Relaxed surfaces of KIr4Si3 (P4/mmm)

Miller indices refer to the conventional cell with roughly a = 4.0 Å, c = 8.8 Å. A slab's termination, or an adsorbate's site, needn't be the most stable one. Unless it was free, the lattice is the bulk crystal's, which may come from another functional.

A (001) slab (8 Ir, 2 K and 6 Si atoms), relaxed in r2SCAN:
16
Lattice="5.7313 0 0 0 5.7313 0 0 0 24.3258" pbc="T T F"
K 0 0 7.924
Si 2.866 0 9.637
Si 0 2.866 9.637
Ir 1.438 1.438 10.758
Ir 4.293 1.438 10.758
Ir 1.438 4.293 10.758
Ir 4.293 4.293 10.758
Si 0 0 12.147
Si 2.866 2.866 12.179
Ir 1.428 1.428 13.568
Ir 4.304 1.428 13.568
Ir 1.428 4.304 13.568
Ir 4.304 4.304 13.568
Si 2.866 0 14.688
Si 0 2.866 14.688
K 2.866 2.866 16.401

A (001) slab with CO added as an adsorbate (1 C, 16 Ir, 4 K, 1 O and 12 Si atoms), relaxed in r2SCAN with the first 18 atoms held:
34
Lattice="5.7313 5.7313 0 -5.7313 5.7313 0 0 0 24.3258" pbc="T T F"
K 0 0 6.674
K 0 5.731 6.674
Si 0 2.866 8.387
Si -2.866 5.731 8.387
Si 2.866 5.731 8.387
Si 0 8.597 8.387
Ir -1.438 1.438 9.508
Ir 1.438 1.438 9.508
Ir -4.293 4.293 9.508
Ir -1.438 4.293 9.508
Ir 1.438 4.293 9.508
Ir 4.293 4.293 9.508
Ir -1.438 7.169 9.508
Ir 1.438 7.169 9.508
Si 0 0 10.897
Si -2.866 2.866 10.929
Si 2.866 2.866 10.929
Si 0 5.731 10.897
Ir -1.428 1.429 12.316
Ir 1.426 1.429 12.311
Ir -1.427 4.303 12.312
Ir 1.429 4.303 12.323
Ir -1.426 7.16 12.313
Ir 1.43 7.158 12.327
Ir -1.426 10.032 12.314
Ir 1.427 10.032 12.313
Si -0.002 2.864 13.435
Si -2.866 5.732 13.428
Si -0.004 8.599 13.439
Si 2.875 5.727 13.454
K -2.878 2.907 15.212
K -2.892 8.554 15.218
C 3.412 5.483 16.082
O 3.71 6.461 16.623

A (001) slab with CO added as an adsorbate (1 C, 16 Ir, 4 K, 1 O and 12 Si atoms), relaxed in r2SCAN with the first 18 atoms held:
34
Lattice="5.7313 5.7313 0 -5.7313 5.7313 0 0 0 24.3258" pbc="T T F"
K 0 0 6.674
K 0 5.731 6.674
Si 0 2.866 8.387
Si -2.866 5.731 8.387
Si 2.866 5.731 8.387
Si 0 8.597 8.387
Ir -1.438 1.438 9.508
Ir 1.438 1.438 9.508
Ir -4.293 4.293 9.508
Ir -1.438 4.293 9.508
Ir 1.438 4.293 9.508
Ir 4.293 4.293 9.508
Ir -1.438 7.169 9.508
Ir 1.438 7.169 9.508
Si 0 0 10.897
Si -2.866 2.866 10.929
Si 2.866 2.866 10.929
Si 0 5.731 10.897
Ir -1.43 1.434 12.318
Ir -1.424 4.3 12.268
Ir 1.438 4.281 12.323
Ir 4.305 4.305 12.314
Ir -1.442 7.175 12.319
Ir 1.425 7.15 12.317
Ir 1.431 10.028 12.317
Ir 1.394 1.403 12.484
Si 2.87 5.735 13.435
Si 0 8.595 13.435
Si -0.071 2.946 13.451
Si -2.736 5.652 13.498
C -4.175 6.503 14.381
K 2.851 8.577 15.227
K 2.946 3.024 15.311
O -4.666 6.683 15.482
